Relaxed structures: Pnna GeAsSe(001) on Fm-3m LiCl(100)

1 cell of GeAsSe(001) on 4 of LiCl(100), with [100] along [001]; the film is strained by −0.2% and −0.2% in the plane and +0.3% along its normal. The learned potential PET-MAD placed the film on the substrate, for up to three pairs of terminations. DFT then relaxed up to 6 Å on each side of the interface, with the rest of the substrate held and the rest of the film rigid, and the same atoms of each slab alone.

The interface (16 As, 32 Cl, 16 Ge, 32 Li and 16 Se atoms), relaxed in r2SCAN+rVV10:
112
Lattice="3.5939 3.5939 0 -7.1879 7.1879 0 0 0 56" pbc="T T F"
Cl -3.591 3.591 7.091
Cl 0.003 3.591 7.091
Cl -7.185 7.185 7.091
Cl -3.591 7.185 7.091
Li -1.794 1.8 7.267
Li 1.8 1.8 7.267
Li -5.388 5.394 7.267
Li -1.794 5.394 7.267
Li -3.585 3.6 9.632
Li 0.009 3.6 9.632
Li -7.179 7.194 9.632
Li -3.585 7.194 9.632
Cl -1.797 5.388 9.698
Cl 1.797 5.388 9.698
Cl -5.391 8.982 9.698
Cl -1.797 8.982 9.698
Cl 0 0 12.216
Li -1.797 1.797 12.216
Li 1.797 1.797 12.216
Cl -3.594 3.594 12.216
Cl 0 3.594 12.216
Li -5.391 5.391 12.216
Li -1.797 5.391 12.216
Cl -3.594 7.188 12.216
Li 0 0 14.758
Cl -1.797 1.797 14.758
Cl 1.797 1.797 14.758
Li -3.594 3.594 14.758
Li 0 3.594 14.758
Cl -5.391 5.391 14.758
Cl -1.797 5.391 14.758
Li -3.594 7.188 14.758
Cl 0 0 17.299
Li -1.797 1.797 17.299
Li 1.797 1.797 17.299
Cl -3.594 3.594 17.299
Cl 0 3.594 17.299
Li -5.391 5.391 17.299
Li -1.797 5.391 17.299
Cl -3.594 7.188 17.299
Li 0 0 19.84
Cl -1.797 1.797 19.84
Cl 1.797 1.797 19.84
Li -3.594 3.594 19.84
Li 0 3.594 19.84
Cl -5.391 5.391 19.84
Cl -1.797 5.391 19.84
Li -3.594 7.188 19.84
Li -1.797 1.798 22.412
Li 1.795 1.798 22.407
Cl -3.594 3.596 22.366
Cl 0 3.593 22.366
Li -5.391 5.392 22.407
Li -1.799 5.392 22.411
Cl -3.594 7.19 22.366
Cl -3.594 10.78 22.366
Li -0.008 0.014 24.814
Li -0.005 3.634 24.817
Li -3.586 7.174 24.814
Li 0.005 7.15 24.817
Cl -5.39 5.4 24.943
Cl -1.795 5.401 24.935
Cl 1.796 5.382 24.935
Cl -5.39 8.976 24.943
Se -0.031 3.036 27.73
Se -3.556 4.14 27.732
As -3.596 7.747 27.939
As -3.585 10.212 27.939
Ge -1.793 3.588 29.19
Ge 1.653 3.428 29.363
Ge -1.647 7.341 29.363
Ge -5.387 7.183 29.54
As -1.227 5.385 30.783
As 1.234 5.385 30.783
Se 1.339 1.762 31.031
Se -4.925 5.415 31.03
Se 3.122 3.541 33.666
Se -3.125 7.229 33.67
As -3.027 3.597 33.888
As -0.548 3.581 33.879
Ge -3.594 8.981 35.174
Ge -0.156 1.627 35.322
Ge -3.435 5.547 35.325
Ge 0.01 5.382 35.481
As -5.385 5.948 36.767
As -5.396 8.428 36.77
Se 1.764 4.933 36.989
Se -1.75 5.838 36.979
Se -0.035 3.143 39.615
Se -3.543 4.054 39.612
As -3.584 7.747 39.827
As -3.6 10.23 39.831
Ge -1.791 3.592 41.118
Ge 1.642 3.423 41.283
Ge -1.634 7.35 41.268
Ge -5.386 7.184 41.42
As -1.234 5.401 42.712
As 1.243 5.383 42.716
Se 1.331 1.741 42.932
Se -4.921 5.433 42.929
Se 3.102 3.561 45.561
Se -3.094 7.219 45.567
As -3.03 3.597 45.838
As -0.559 3.588 45.836
Ge -3.592 8.988 47.041
Ge -0.165 1.622 47.242
Ge -3.427 5.564 47.244
Ge 0.003 5.388 47.432
As -5.394 5.959 48.649
As -5.381 8.417 48.645
Se 1.767 4.925 48.92
Se -1.764 5.854 48.919

The strained slab of Pnna GeAsSe(001) alone (16 As, 16 Ge and 16 Se atoms), relaxed in r2SCAN+rVV10:
48
Lattice="3.5939 3.5939 0 -7.1879 7.1879 0 0 0 34.56" pbc="T T F"
Se -0.03 3.121 6.661
Se -3.56 4.05 6.66
As -3.595 7.748 6.928
As -3.583 10.206 6.932
Ge -1.796 3.586 8.148
Ge 1.634 3.413 8.338
Ge -1.629 7.355 8.338
Ge -5.385 7.179 8.538
As -1.232 5.387 9.743
As 1.239 5.379 9.744
Se 1.306 1.754 10.016
Se -4.889 5.415 10.017
Se 3.121 3.537 12.646
Se -3.126 7.225 12.65
As -3.028 3.593 12.869
As -0.549 3.577 12.859
Ge -3.595 8.977 14.154
Ge -0.157 1.623 14.302
Ge -3.437 5.543 14.305
Ge 0.009 5.378 14.461
As -5.386 5.944 15.747
As -5.397 8.424 15.751
Se 1.763 4.929 15.969
Se -1.751 5.834 15.959
Se -0.036 3.139 18.595
Se -3.544 4.05 18.592
As -3.585 7.743 18.808
As -3.601 10.226 18.812
Ge -1.792 3.588 20.098
Ge -1.635 7.346 20.249
Ge 1.641 3.419 20.263
Ge -5.387 7.18 20.4
As -1.235 5.397 21.692
As 1.242 5.379 21.696
Se 1.33 1.737 21.913
Se -4.922 5.429 21.909
Se 3.101 3.557 24.541
Se -3.095 7.215 24.547
As -3.031 3.593 24.819
As -0.56 3.584 24.816
Ge -3.593 8.984 26.021
Ge -0.167 1.618 26.222
Ge -3.428 5.561 26.224
Ge 0.002 5.385 26.413
As -5.395 5.955 27.629
As -5.383 8.413 27.625
Se 1.766 4.921 27.9
Se -1.765 5.85 27.899
